Relaxed point defects in CsGaSe2 (C2/c)

Each is one defect in a periodic cell, named by the atoms that it adds and removes. Nearby atoms may have rearranged, and its site needn't be the most stable one. Unless it was free, the lattice is the bulk crystal's, which may come from another functional.

One Se vacancy (Cs16Ga16Se31, charge +2), loosely relaxed in r2SCAN:
63
Lattice="0 -11.1302 0 -11.1304 0 -0.0035 2.7874 0 -16.7379" pbc="T T T"
Se -3.464 -9.028 -15.321
Se -0.604 -6.359 -15.298
Se 2.265 -3.667 -15.285
Se -6.265 -0.727 -15.259
Cs 2.134 -9.1 -15.137
Cs -6.15 -6.349 -15.117
Cs -3.54 -3.432 -15.134
Cs -0.76 -0.588 -15.078
Ga 0.41 -4.565 -14.215
Ga -4.869 -10.388 -13.848
Ga -2.125 -7.679 -13.804
Ga -7.655 -2.087 -13.812
Se -6.376 -8.99 -12.574
Se -3.479 -6.148 -12.556
Se -6.156 -3.535 -12.562
Se -0.794 -3.522 -12.56
Se -3.477 -0.73 -12.561
Se 2.081 -0.639 -12.562
Se -0.573 -9 -12.545
Ga -2.085 -10.393 -11.266
Ga -4.826 -7.681 -11.302
Ga 0.701 -2.085 -11.297
Ga -7.358 -4.568 -10.893
Cs -6.195 -0.592 -10.05
Cs -9.089 -9.097 -9.98
Cs -0.791 -6.344 -10.012
Cs -3.419 -3.429 -9.979
Se -3.484 -9.032 -9.787
Se -6.348 -6.367 -9.81
Se -9.205 -3.649 -9.82
Se -0.692 -0.729 -9.849
Se 0.709 -7.646 -6.983
Se -4.889 -2.103 -6.998
Se -7.653 -10.439 -6.929
Se -2.084 -4.866 -6.925
Cs -2.091 -10.438 -6.6
Cs -4.867 -7.66 -6.61
Cs 0.706 -2.083 -6.623
Cs -7.665 -4.878 -6.55
Ga -9.063 -9.027 -5.487
Ga -0.669 -6.281 -5.489
Ga -3.503 -3.455 -5.492
Ga -6.241 -0.725 -5.491
Se -10.43 -10.502 -4.184
Se -4.879 -10.382 -4.181
Se -7.591 -7.666 -4.171
Se -2.151 -7.651 -4.193
Se -4.864 -4.933 -4.183
Se 0.689 -4.801 -4.18
Se -7.717 -2.078 -4.172
Se -2.023 -2.09 -4.192
Ga -0.678 -9.024 -2.892
Ga -9.072 -6.283 -2.887
Ga -6.236 -3.456 -2.886
Ga -3.501 -0.725 -2.886
Cs -7.655 -10.441 -1.751
Cs -4.874 -7.654 -1.761
Cs -2.077 -4.879 -1.808
Cs -10.449 -2.079 -1.749
Se -2.089 -10.437 -1.45
Se -7.658 -4.865 -1.453
Se -10.452 -7.646 -1.393
Se -4.852 -2.105 -1.379

One Se vacancy (Cs16Ga16Se31, charge -2), relaxed in r2SCAN:
63
Lattice="0 -11.1302 0 -11.1304 0 -0.0035 2.7874 0 -16.7379" pbc="T T T"
Se -0.92 -6.283 -15.471
Se 2.135 -3.301 -15.501
Se -3.553 -9.064 -15.373
Se -6.292 -0.606 -15.284
Cs 1.997 -8.938 -14.986
Cs -6.381 -6.175 -14.93
Cs -3.451 -3.511 -14.915
Cs -0.616 -0.808 -14.936
Ga -2.15 -7.647 -13.97
Ga -7.682 -2.112 -13.891
Ga -4.894 -10.372 -13.85
Ga 1.122 -5.221 -13.827
Se -0.633 -8.977 -12.608
Se -3.498 -6.24 -12.557
Se -0.585 -3.592 -12.575
Se -6.329 -3.547 -12.554
Se -6.325 -8.977 -12.491
Se -3.478 -0.693 -12.549
Se 2.079 -0.61 -12.541
Ga -8.04 -5.22 -11.342
Ga -2.058 -10.376 -11.247
Ga 0.735 -2.152 -11.217
Ga -4.828 -7.646 -11.124
Cs -0.602 -6.189 -10.19
Cs -3.488 -3.5 -10.211
Cs -6.347 -0.809 -10.176
Cs -8.959 -8.933 -10.125
Se -0.681 -0.647 -9.82
Se -3.398 -9.051 -9.724
Se -6.065 -6.261 -9.636
Se -9.062 -3.354 -9.62
Se 0.685 -7.649 -6.986
Se -4.839 -2.071 -6.992
Se -7.646 -10.423 -6.944
Se -2.083 -4.863 -6.944
Cs -4.829 -7.671 -6.666
Cs -7.63 -4.859 -6.719
Cs 0.658 -2.056 -6.69
Cs -2.081 -10.437 -6.649
Ga -9.058 -9.014 -5.511
Ga -0.677 -6.26 -5.498
Ga -3.49 -3.461 -5.501
Ga -6.233 -0.713 -5.515
Se -10.425 -10.477 -4.187
Se -4.877 -10.379 -4.181
Se -7.598 -7.647 -4.189
Se -2.144 -7.625 -4.174
Se -4.857 -4.925 -4.179
Se 0.686 -4.792 -4.179
Se -7.706 -2.082 -4.207
Se -2.031 -2.101 -4.16
Ga -0.681 -9.013 -2.873
Ga -9.066 -6.262 -2.881
Ga -6.247 -3.46 -2.88
Ga -3.502 -0.715 -2.865
Cs -7.658 -10.433 -1.706
Cs -4.909 -7.679 -1.707
Cs -10.388 -2.049 -1.703
Cs -2.112 -4.856 -1.611
Se -2.088 -10.426 -1.439
Se -10.426 -7.652 -1.395
Se -7.654 -4.865 -1.441
Se -4.9 -2.07 -1.387

One Se vacancy (Cs16Ga16Se31, charge +1, atomic moments summing to 0.5 μB), relaxed in r2SCAN:
63
Lattice="0 -11.1302 0 -11.1304 0 -0.0035 2.7874 0 -16.7379" pbc="T T T"
Se -3.499 -9.064 -15.324
Se -0.657 -6.457 -15.347
Se 2.4 -3.675 -15.312
Se -6.232 -0.716 -15.241
Cs 2.101 -9.089 -15.116
Cs -6.126 -6.358 -15.108
Cs -3.526 -3.437 -15.102
Cs -0.784 -0.587 -15.05
Ga 0.098 -4.21 -14.677
Ga -2.11 -7.701 -13.854
Ga -4.875 -10.39 -13.831
Ga -7.636 -2.125 -13.835
Se -6.377 -8.986 -12.552
Se -3.474 -6.179 -12.563
Se -9.035 -0.672 -12.563
Se -0.583 -9.016 -12.527
Se -0.739 -3.609 -12.493
Se -6.126 -3.523 -12.502
Se -3.482 -0.724 -12.526
Ga -4.818 -7.68 -11.288
Ga 0.682 -2.119 -11.311
Ga -2.077 -10.397 -11.238
Ga -7.34 -4.541 -10.833
Cs -6.174 -0.58 -10.056
Cs -9.11 -9.143 -9.992
Cs -0.788 -6.352 -10.046
Cs -3.346 -3.385 -10.023
Se -3.481 -9.029 -9.754
Se -6.351 -6.392 -9.781
Se -0.667 -0.709 -9.817
Se -9.174 -3.602 -9.747
Se 0.704 -7.649 -6.982
Se -4.884 -2.108 -6.996
Se -7.651 -10.438 -6.917
Se -2.086 -4.871 -6.921
Cs -2.086 -10.438 -6.597
Cs -4.859 -7.653 -6.599
Cs 0.703 -2.081 -6.606
Cs -7.661 -4.883 -6.543
Ga -9.068 -9.023 -5.487
Ga -0.671 -6.282 -5.488
Ga -3.503 -3.46 -5.492
Ga -6.237 -0.73 -5.492
Se -10.43 -10.503 -4.186
Se -4.875 -10.38 -4.193
Se -7.591 -7.667 -4.174
Se -2.149 -7.648 -4.185
Se -4.862 -4.938 -4.182
Se 0.682 -4.805 -4.173
Se -7.718 -2.082 -4.18
Se -2.023 -2.094 -4.195
Ga -0.675 -9.025 -2.886
Ga -9.075 -6.289 -2.884
Ga -6.23 -3.451 -2.887
Ga -3.507 -0.73 -2.891
Cs -7.654 -10.45 -1.738
Cs -4.888 -7.665 -1.742
Cs -2.09 -4.872 -1.743
Cs -10.44 -2.072 -1.721
Se -2.092 -10.444 -1.466
Se -7.653 -4.867 -1.472
Se -10.442 -7.659 -1.388
Se -4.866 -2.09 -1.386

One Se vacancy (Cs16Ga16Se31, charge -1, atomic moments summing to 0.6 μB), relaxed in r2SCAN:
63
Lattice="0 -11.1302 0 -11.1304 0 -0.0035 2.7874 0 -16.7379" pbc="T T T"
Se -3.483 -9.042 -15.367
Se 2.146 -3.432 -15.388
Se -0.669 -6.307 -15.279
Se -6.264 -0.643 -15.311
Cs 2.028 -8.998 -15.021
Cs -6.318 -6.201 -14.974
Cs -3.426 -3.521 -14.97
Cs -0.636 -0.771 -14.96
Ga -4.861 -10.382 -13.885
Ga -2.095 -7.654 -13.906
Ga -7.651 -2.102 -13.887
Ga 1.098 -5.037 -13.637
Se -6.336 -9.01 -12.56
Se -0.619 -9.012 -12.551
Se -3.494 -6.226 -12.557
Se -6.255 -3.51 -12.554
Se -0.649 -3.545 -12.557
Se -3.483 -0.712 -12.555
Se 2.08 -0.63 -12.55
Ga -8.008 -5.012 -11.497
Ga -2.101 -10.381 -11.232
Ga -4.885 -7.648 -11.201
Ga 0.714 -2.125 -11.215
Cs -3.499 -3.501 -10.156
Cs -6.312 -0.76 -10.152
Cs -8.997 -9.008 -10.094
Cs -0.651 -6.213 -10.142
Se -6.321 -6.285 -9.832
Se -0.707 -0.661 -9.808
Se -3.486 -9.04 -9.743
Se -9.056 -3.445 -9.715
Se 0.691 -7.647 -6.989
Se -4.855 -2.079 -6.991
Se -7.652 -10.428 -6.932
Se -2.091 -4.867 -6.934
Cs -4.884 -7.639 -6.718
Cs -7.649 -4.856 -6.705
Cs 0.672 -2.074 -6.7
Cs -2.096 -10.427 -6.647
Ga -9.064 -9.014 -5.503
Ga -0.677 -6.27 -5.497
Ga -3.498 -3.457 -5.495
Ga -6.234 -0.711 -5.505
Se -10.427 -10.487 -4.187
Se -4.879 -10.364 -4.184
Se -7.592 -7.649 -4.187
Se -2.151 -7.63 -4.178
Se -4.86 -4.932 -4.181
Se 0.684 -4.798 -4.18
Se -7.711 -2.077 -4.197
Se -2.029 -2.097 -4.169
Ga -0.674 -9.011 -2.879
Ga -9.07 -6.274 -2.882
Ga -6.239 -3.454 -2.884
Ga -3.508 -0.714 -2.876
Cs -7.646 -10.426 -1.71
Cs -4.858 -7.646 -1.652
Cs -10.413 -2.075 -1.671
Cs -2.093 -4.856 -1.634
Se -2.085 -10.431 -1.453
Se -7.65 -4.868 -1.454
Se -10.433 -7.649 -1.386
Se -4.885 -2.077 -1.385

One Cs vacancy (Cs15Ga16Se32, charge -1), relaxed in r2SCAN:
63
Lattice="0 -11.1302 0 -11.1304 0 -0.0035 2.7874 0 -16.7379" pbc="T T T"
Se -3.471 -9.043 -15.39
Se 2.092 -3.48 -15.389
Se -0.665 -6.293 -15.305
Se -6.286 -0.672 -15.297
Cs 2.089 -9.048 -14.98
Cs -6.234 -6.243 -15.015
Cs -3.475 -3.481 -15.019
Cs -0.709 -0.714 -15.014
Ga -4.865 -10.373 -13.87
Ga -2.083 -7.713 -13.867
Ga 0.755 -4.87 -13.872
Ga -7.712 -2.09 -13.867
Se -0.618 -9.108 -12.588
Se -6.335 -8.987 -12.588
Se -8.985 -6.337 -12.594
Se -3.429 -6.206 -12.575
Se -0.749 -3.522 -12.577
Se -6.2 -3.429 -12.57
Se -3.522 -0.751 -12.574
Se 2.029 -0.617 -12.588
Ga -2.12 -10.432 -11.268
Ga -4.84 -7.651 -11.271
Ga -7.65 -4.843 -11.274
Ga 0.703 -2.12 -11.271
Cs -0.468 -6.485 -10.129
Cs -3.474 -3.483 -10.1
Cs -6.495 -0.462 -10.119
Se -3.483 -9.042 -9.776
Se -6.194 -6.195 -9.837
Se -9.041 -3.484 -9.78
Se -0.761 -0.766 -9.847
Se -4.879 -2.069 -6.983
Se -7.656 -10.425 -6.884
Se 0.709 -7.665 -6.94
Se -2.075 -4.874 -6.913
Cs -2.064 -10.413 -6.656
Cs -4.899 -7.672 -6.711
Cs -7.674 -4.894 -6.663
Cs 0.717 -2.056 -6.707
Ga -9.061 -9.025 -5.459
Ga -0.658 -6.288 -5.478
Ga -3.502 -3.451 -5.506
Ga -6.245 -0.702 -5.478
Se -10.435 -10.504 -4.153
Se -4.864 -10.363 -4.168
Se -2.156 -7.643 -4.168
Se -4.862 -4.938 -4.191
Se 0.683 -4.789 -4.157
Se -7.72 -2.091 -4.181
Se -2.019 -2.094 -4.183
Se -7.582 -7.659 -4.141
Ga -0.68 -9.018 -2.863
Ga -9.073 -6.275 -2.869
Ga -6.233 -3.459 -2.888
Ga -3.5 -0.725 -2.877
Cs -7.656 -10.439 -1.713
Cs -4.862 -7.646 -1.684
Cs -2.095 -4.87 -1.715
Cs -10.432 -2.08 -1.688
Se -2.089 -10.444 -1.44
Se -10.442 -7.646 -1.373
Se -7.642 -4.865 -1.448
Se -4.864 -2.103 -1.379

One Ga vacancy (Cs16Ga15Se32, charge -3), relaxed in r2SCAN:
63
Lattice="0 -11.1302 0 -11.1304 0 -0.0035 2.7874 0 -16.7379" pbc="T T T"
Se -3.442 -9.066 -15.34
Se -0.697 -6.267 -15.277
Cs -6.241 -6.25 -15.278
Se 2.07 -3.456 -15.339
Se -6.261 -0.701 -15.279
Cs 2.038 -9.098 -15.078
Cs -3.419 -3.429 -15.082
Cs -0.668 -0.676 -15.069
Ga -4.847 -10.414 -13.866
Ga 0.723 -4.86 -13.861
Ga -7.667 -2.113 -13.856
Ga -2.107 -7.668 -13.849
Se -6.326 -9.025 -12.577
Se -9.022 -6.339 -12.574
Se -3.5 -6.195 -12.56
Se -6.198 -3.51 -12.567
Se -0.64 -9.045 -12.52
Se -0.748 -3.479 -12.542
Se -3.469 -0.757 -12.549
Se 2.086 -0.646 -12.525
Ga -2.116 -10.42 -11.224
Ga -4.863 -7.667 -11.246
Ga -7.671 -4.87 -11.247
Ga 0.72 -2.122 -11.218
Cs -6.261 -0.711 -10.078
Cs -9.028 -9.044 -10.005
Cs -0.701 -6.256 -10.044
Cs -3.498 -3.492 -10.034
Se -3.5 -9.049 -9.751
Se -6.268 -6.269 -9.802
Se -0.707 -0.711 -9.796
Se -9.036 -3.502 -9.748
Se 0.617 -7.73 -7.059
Se -7.723 -10.569 -7.03
Se -2.221 -4.939 -7.029
Se -4.854 -2.071 -7.02
Cs -2.062 -10.413 -6.557
Cs -4.89 -7.648 -6.583
Cs 0.688 -2.11 -6.584
Cs -7.724 -4.941 -6.403
Ga -9.01 -8.989 -5.504
Ga -0.644 -6.231 -5.501
Ga -3.484 -3.468 -5.528
Ga -6.251 -0.699 -5.53
Se -7.555 -7.682 -4.317
Se 0.664 -4.773 -4.319
Se 0.673 -10.471 -4.217
Se -4.883 -10.363 -4.218
Se -2.124 -7.679 -4.216
Se -2.02 -2.1 -4.213
Se -4.842 -4.849 -4.141
Se -7.635 -2.057 -4.146
Ga -3.481 -0.694 -2.921
Ga -0.629 -8.979 -2.787
Ga -6.205 -3.416 -2.708
Cs -7.816 -10.223 -1.84
Cs -5.058 -7.503 -1.839
Cs -1.872 -5.039 -1.838
Cs -10.291 -2.266 -1.844
Se -2.117 -10.46 -1.473
Se -4.777 -1.982 -1.354
Se -7.493 -4.7 -1.259
Se -10.566 -7.786 -1.19

One Ga vacancy (Cs16Ga15Se32, charge -2, atomic moments summing to 0.6 μB), relaxed in r2SCAN:
63
Lattice="0 -11.1302 0 -11.1304 0 -0.0035 2.7874 0 -16.7379" pbc="T T T"
Se -3.441 -9.073 -15.349
Se -0.689 -6.268 -15.289
Se 2.079 -3.461 -15.349
Se -6.254 -0.705 -15.291
Cs -6.248 -6.254 -15.228
Cs -3.437 -3.438 -15.071
Cs 2.039 -9.093 -15.042
Cs -0.681 -0.683 -15.044
Ga -4.844 -10.42 -13.87
Ga -2.105 -7.671 -13.862
Ga 0.725 -4.855 -13.869
Ga -7.663 -2.115 -13.864
Se -6.316 -9.028 -12.579
Se -9.024 -6.328 -12.57
Se -3.496 -6.199 -12.569
Se -6.195 -3.497 -12.555
Se -0.746 -3.473 -12.554
Se -0.652 -9.046 -12.516
Se -3.473 -0.752 -12.534
Se -9.039 -0.65 -12.535
Ga -4.854 -7.67 -11.251
Ga -2.119 -10.416 -11.204
Ga -7.67 -4.86 -11.247
Ga 0.714 -2.113 -11.227
Cs -9.021 -9.055 -10.06
Cs -0.711 -6.248 -10.099
Cs -6.256 -0.689 -10.084
Cs -3.474 -3.488 -10.041
Se -6.26 -6.267 -9.806
Se -9.046 -3.491 -9.751
Se -0.699 -0.714 -9.783
Se -3.506 -9.036 -9.736
Se 0.492 -7.858 -7.168
Se -7.672 -10.46 -6.971
Se -2.116 -4.891 -6.97
Se -4.803 -2.024 -6.982
Cs -2.107 -10.46 -6.573
Cs -7.487 -4.715 -6.646
Cs -4.979 -7.66 -6.544
Cs 0.681 -2.193 -6.544
Ga -9.14 -8.981 -5.572
Ga -0.641 -6.363 -5.572
Ga -3.458 -3.46 -5.49
Ga -6.243 -0.68 -5.494
Se -7.94 -7.366 -4.363
Se -10.155 -5.16 -4.368
Se 0.66 -10.482 -4.217
Se -4.882 -10.353 -4.172
Se -2.138 -7.69 -4.215
Se -2.003 -2.098 -4.167
Se -4.84 -4.852 -4.144
Se -7.639 -2.057 -4.149
Ga -0.643 -8.992 -2.774
Ga -3.474 -0.691 -2.847
Ga -6.214 -3.426 -2.708
Cs -7.845 -10.185 -1.821
Cs -5.077 -7.466 -1.782
Cs -1.831 -5.067 -1.819
Cs -10.256 -2.283 -1.787
Se -2.112 -10.456 -1.436
Se -7.515 -4.722 -1.288
Se -4.796 -2 -1.346
Se -10.572 -7.795 -1.194

One interstitial Se atom (Cs16Ga16Se33, charge -2), loosely relaxed in r2SCAN:
65
Lattice="0 -11.1302 0 -11.1304 0 -0.0035 2.7874 0 -16.7379" pbc="T T T"
Se -3.502 -8.852 -15.52
Se 1.996 -3.263 -15.511
Se -6.128 -0.574 -15.471
Se -0.772 -5.917 -15.436
Cs 2.126 -8.98 -15.111
Cs -6.341 -6.113 -15.115
Cs -3.479 -3.292 -15.091
Cs -0.654 -0.606 -14.96
Ga -2.148 -7.407 -14.07
Ga -4.803 -10.263 -14.008
Ga -7.768 -1.814 -14.013
Ga 0.65 -4.538 -13.923
Se -6.251 -3.325 -12.872
Se -0.66 -8.733 -12.813
Se -6.311 -8.889 -12.738
Se 2.032 -6.084 -12.711
Se -3.566 -6.009 -12.741
Se 2.07 -0.417 -12.735
Se -3.43 -0.54 -12.612
Se -0.838 -3.28 -12.534
Ga -2.044 -10.107 -11.412
Ga -4.871 -7.512 -11.415
Ga -7.681 -4.619 -11.442
Ga 0.11 -2.301 -10.494
Cs -6.396 -0.558 -10.351
Cs -8.902 -8.701 -10.314
Cs -3.945 -3.47 -10.316
Se -0.28 -11.024 -10.08
Cs -0.758 -6.173 -10.115
Se -6.319 -6.138 -10.002
Se -3.484 -8.821 -9.909
Se -8.814 -3.286 -9.811
Se -1.146 -3.036 -8.675
Cs -2.111 -10.88 -7
Se 0.714 -7.789 -6.99
Se -4.921 -2.268 -6.994
Se -7.508 -10.456 -6.924
Se -2.398 -5.394 -6.776
Cs -4.869 -7.882 -6.676
Cs -7.638 -4.979 -6.704
Cs -9.975 -1.927 -6.604
Ga -9.001 -9.09 -5.511
Ga -0.682 -6.471 -5.464
Ga -3.49 -3.635 -5.522
Ga -6.157 -0.822 -5.486
Se 0.707 -4.904 -4.257
Se -1.942 -2.254 -4.292
Se -10.317 -10.582 -4.168
Se -4.734 -10.496 -4.214
Se -7.528 -7.711 -4.197
Se -2.096 -7.858 -4.12
Se -4.871 -5.036 -4.131
Se -7.624 -2.129 -4.098
Ga -9.027 -6.332 -2.922
Ga -3.365 -0.866 -2.934
Ga -0.592 -9.161 -2.85
Ga -6.16 -3.53 -2.829
Cs -7.524 -10.447 -1.789
Cs -2.001 -4.915 -1.799
Cs -4.767 -7.69 -1.729
Cs -10.35 -2.141 -1.742
Se -7.651 -4.912 -1.45
Se -1.958 -10.633 -1.446
Se -10.348 -7.726 -1.413
Se -4.732 -2.172 -1.388

One interstitial Se atom (Cs16Ga16Se33, charge -1, atomic moments summing to 0.6 μB), relaxed in r2SCAN:
65
Lattice="0 -11.1302 0 -11.1304 0 -0.0035 2.7874 0 -16.7379" pbc="T T T"
Se -3.502 -8.999 -15.465
Se 2.023 -3.357 -15.477
Se -0.764 -6.1 -15.448
Se -6.276 -0.638 -15.345
Cs 2.089 -9.057 -15.059
Cs -6.304 -6.211 -15.107
Cs -3.495 -3.37 -15.086
Cs -0.696 -0.631 -14.982
Ga -2.151 -7.537 -14.037
Ga 0.65 -4.705 -13.974
Ga -4.832 -10.374 -13.935
Ga -7.787 -2.007 -13.913
Se -6.233 -3.441 -12.782
Se -6.337 -9 -12.677
Se -0.662 -8.832 -12.737
Se 2.049 -6.219 -12.723
Se -3.562 -6.127 -12.711
Se -0.823 -3.414 -12.622
Se -3.436 -0.646 -12.557
Se 1.981 -0.678 -12.506
Ga -2.102 -10.162 -11.366
Ga -4.887 -7.612 -11.373
Ga -7.669 -4.789 -11.41
Ga 0.498 -2.183 -10.977
Cs -8.912 -8.805 -10.206
Cs -0.7 -6.105 -10.162
Cs -3.961 -3.674 -10.211
Cs -6.282 -0.624 -10.211
Se -0.369 -11.05 -9.98
Se -3.511 -8.884 -9.855
Se -6.343 -6.28 -9.949
Se -8.859 -3.481 -9.806
Se -1.118 -2.54 -9.056
Se -7.544 -10.404 -6.952
Se 0.74 -7.676 -7.02
Se -4.873 -2.138 -7.014
Se -2.17 -5.055 -6.922
Cs -2.067 -10.607 -6.825
Cs -4.811 -7.696 -6.721
Cs -7.607 -4.924 -6.672
Cs 1.031 -1.992 -6.585
Ga -9.005 -9.019 -5.534
Ga -0.656 -6.342 -5.519
Ga -3.451 -3.503 -5.547
Ga -6.169 -0.735 -5.511
Se -1.953 -2.129 -4.266
Se -10.362 -10.501 -4.22
Se -4.786 -10.4 -4.214
Se -7.528 -7.667 -4.206
Se -2.106 -7.729 -4.213
Se -4.823 -4.952 -4.197
Se -10.403 -4.839 -4.24
Se -7.622 -2.082 -4.146
Ga -0.62 -9.054 -2.908
Ga -9.016 -6.287 -2.921
Ga -6.153 -3.475 -2.873
Ga -3.406 -0.759 -2.93
Cs -7.602 -10.438 -1.774
Cs -2.027 -4.891 -1.817
Cs -10.385 -2.092 -1.753
Cs -4.804 -7.674 -1.749
Se -2.003 -10.489 -1.476
Se -7.61 -4.876 -1.473
Se -10.393 -7.661 -1.43
Se -4.762 -2.11 -1.404

One interstitial Cs atom (Cs17Ga16Se32, charge +1), loosely relaxed in r2SCAN:
65
Lattice="0 -11.1302 0 -11.1304 0 -0.0035 2.7874 0 -16.7379" pbc="T T T"
Cs -6.226 -8.994 -16.507
Se -3.135 -9.317 -15.265
Se 2.031 -3.424 -15.277
Se -0.749 -6.207 -15.221
Se -6.067 -0.97 -15.207
Cs 1.64 -8.867 -14.952
Cs -3.366 -3.545 -14.999
Cs -6.476 -5.805 -14.914
Cs -0.611 -0.839 -14.938
Ga -4.683 -10.59 -13.774
Ga -2.069 -7.7 -13.764
Ga 0.687 -4.824 -13.775
Ga -7.685 -2.126 -13.752
Se -6.279 -9.084 -12.772
Se -3.553 -6.244 -12.594
Se 2.067 -6.317 -12.497
Se -9.039 -0.599 -12.507
Se -0.632 -9.018 -12.357
Se -6.213 -3.455 -12.398
Se -0.768 -3.475 -12.446
Se -3.391 -0.886 -12.406
Ga -4.904 -7.736 -11.299
Ga -7.706 -4.856 -11.152
Ga 0.734 -2.093 -11.179
Ga -2.107 -10.447 -11.128
Cs -6.265 -0.666 -10.059
Cs -9.004 -9.047 -10.025
Cs -0.7 -6.273 -10.027
Cs -3.514 -3.578 -10.016
Se -6.312 -6.368 -9.823
Se -3.587 -9.088 -9.747
Se -9.057 -3.477 -9.676
Se -0.656 -0.697 -9.725
Se -4.852 -2.121 -7.032
Se 0.74 -7.697 -6.9
Se -2.091 -4.878 -6.95
Se -7.672 -10.421 -6.844
Cs -4.949 -7.712 -6.663
Cs -2.016 -10.406 -6.648
Cs -7.675 -4.97 -6.643
Cs 0.744 -2.015 -6.64
Ga -0.691 -6.274 -5.508
Ga -3.49 -3.473 -5.521
Ga -6.204 -0.769 -5.546
Ga -9.065 -9.038 -5.355
Se -4.787 -10.421 -4.268
Se -2.24 -7.651 -4.297
Se 0.686 -4.734 -4.289
Se -7.679 -2.197 -4.277
Se -4.864 -4.989 -4.245
Se -1.976 -2.104 -4.242
Se -10.4 -10.437 -3.926
Se -7.667 -7.71 -3.917
Ga -0.812 -8.93 -2.869
Ga -9.18 -6.173 -2.865
Ga -6.218 -3.543 -2.916
Ga -3.433 -0.755 -2.919
Cs -7.177 -10.937 -1.95
Cs -2.248 -4.713 -1.787
Cs -4.802 -7.655 -1.683
Cs -10.444 -2.146 -1.684
Se 0.164 -7.151 -1.466
Se -2.124 -10.434 -1.423
Se -7.676 -4.853 -1.42
Se -4.778 -2.195 -1.432

One interstitial Ga atom (Cs16Ga17Se32, charge +3), relaxed in r2SCAN:
65
Lattice="0 -11.1302 0 -11.1304 0 -0.0035 2.7874 0 -16.7379" pbc="T T T"
Ga -3.54 -0.463 -15.802
Se -3.541 -9.151 -15.419
Se 2.354 -3.716 -15.368
Se -6.021 -0.739 -15.406
Se -0.49 -6.441 -15.338
Cs 2.214 -9.043 -15.122
Cs -3.227 -4.018 -15.097
Cs -0.029 -1.006 -15.141
Cs -6.244 -6.356 -15.028
Ga -1.847 -7.806 -13.872
Ga 0.879 -5.002 -13.856
Ga -7.495 -2.404 -13.81
Ga -4.979 -10.368 -13.734
Se -3.287 -0.867 -13.114
Se -0.421 -9.281 -12.725
Se -3.379 -6.457 -12.659
Se -0.613 -3.564 -12.662
Se -8.764 -0.771 -12.621
Se -6.399 -9.075 -12.473
Se -8.922 -6.453 -12.509
Se -5.953 -3.65 -12.544
Ga -1.93 -10.602 -11.466
Ga 0.896 -2.242 -11.344
Ga -4.747 -7.817 -11.232
Ga -7.522 -4.971 -11.237
Cs -0.687 -6.298 -10.106
Se -3.41 -9.4 -9.966
Cs -9.093 -9.122 -9.968
Cs -3.371 -3.472 -10.039
Se -0.622 -0.865 -9.993
Cs -6.255 -0.797 -9.997
Se -6.074 -6.352 -9.817
Se -8.913 -3.564 -9.805
Se 0.577 -7.527 -7.017
Se -7.717 -10.347 -6.902
Se -4.935 -1.994 -6.872
Se -2.253 -4.694 -6.815
Cs -4.891 -7.563 -6.656
Cs 0.585 -2.044 -6.696
Cs -2.192 -10.406 -6.632
Cs -7.655 -4.768 -6.627
Ga -9.185 -8.895 -5.542
Ga -0.784 -6.164 -5.509
Ga -6.334 -0.608 -5.458
Ga -3.617 -3.308 -5.326
Se 0.539 -10.383 -4.266
Se -7.696 -7.495 -4.26
Se -2.267 -7.533 -4.214
Se 0.587 -4.677 -4.217
Se -5.045 -10.212 -4.109
Se -7.865 -1.902 -4.118
Se -4.945 -4.71 -3.873
Se -2.241 -1.977 -3.858
Ga -0.771 -8.88 -2.934
Ga -9.199 -6.177 -2.938
Ga -6.611 -3.409 -2.834
Ga -3.584 -0.355 -2.778
Cs -7.967 -10.118 -1.97
Cs -4.973 -7.545 -1.713
Cs -2.013 -4.931 -1.687
Cs -10.526 -1.965 -1.72
Se -2.168 -10.175 -1.372
Se -10.529 -7.544 -1.433
Se -7.891 -4.782 -1.37
Se -5.303 -1.592 -0.927

One interstitial Ga atom (Cs16Ga17Se32, charge +1), relaxed in r2SCAN:
65
Lattice="0 -11.1302 0 -11.1304 0 -0.0035 2.7874 0 -16.7379" pbc="T T T"
Ga -3.544 -0.541 -15.619
Se -3.68 -8.936 -15.292
Se -0.603 -6.357 -15.27
Se 2.204 -3.574 -15.346
Se -6.341 -0.555 -15.236
Cs 2.076 -8.973 -15.081
Cs -3.264 -3.899 -15.126
Cs -0.219 -0.934 -15.117
Cs -6.32 -6.223 -15.034
Ga -2.06 -7.707 -13.819
Ga 0.783 -4.894 -13.827
Ga -7.625 -2.183 -13.808
Ga -5.066 -10.242 -13.664
Se -3.55 -0.713 -12.67
Se -0.6 -9.167 -12.644
Se -6.096 -3.51 -12.557
Se -0.717 -3.484 -12.592
Se -9.008 -6.356 -12.494
Se -3.441 -6.239 -12.525
Se -8.962 -0.655 -12.534
Se -6.477 -8.905 -12.39
Ga -2.104 -10.447 -11.3
Ga 0.758 -2.134 -11.256
Ga -4.826 -7.647 -11.166
Ga -7.623 -4.841 -11.24
Cs -0.675 -6.263 -10.103
Cs -3.435 -3.457 -10.067
Cs -6.263 -0.717 -10.055
Cs -9.144 -9.114 -10.005
Se -0.727 -0.749 -9.874
Se -3.463 -9.108 -9.778
Se -6.194 -6.188 -9.773
Se -9.009 -3.478 -9.761
Se 0.673 -7.621 -6.999
Se -4.867 -2.076 -6.994
Se -7.654 -10.424 -6.931
Se -2.103 -4.845 -6.942
Cs -4.856 -7.637 -6.676
Cs 0.678 -2.088 -6.682
Cs -2.106 -10.437 -6.633
Cs -7.653 -4.839 -6.627
Ga -9.081 -8.994 -5.531
Ga -0.699 -6.257 -5.509
Ga -3.505 -3.442 -5.495
Ga -6.242 -0.71 -5.505
Se 0.669 -10.477 -4.237
Se -4.886 -10.339 -4.211
Se -7.601 -7.618 -4.233
Se -2.172 -7.628 -4.205
Se -4.862 -4.934 -4.194
Se 0.674 -4.784 -4.204
Se -7.744 -2.066 -4.214
Se -2.016 -2.085 -4.19
Ga -0.683 -8.994 -2.918
Ga -9.081 -6.262 -2.916
Ga -6.252 -3.445 -2.934
Ga -3.51 -0.699 -2.929
Cs -7.759 -10.323 -1.917
Cs -2.081 -4.874 -1.755
Cs -4.873 -7.658 -1.732
Cs -10.419 -2.08 -1.74
Se -2.098 -10.413 -1.493
Se -7.663 -4.85 -1.489
Se -10.44 -7.638 -1.418
Se -4.869 -2.085 -1.435
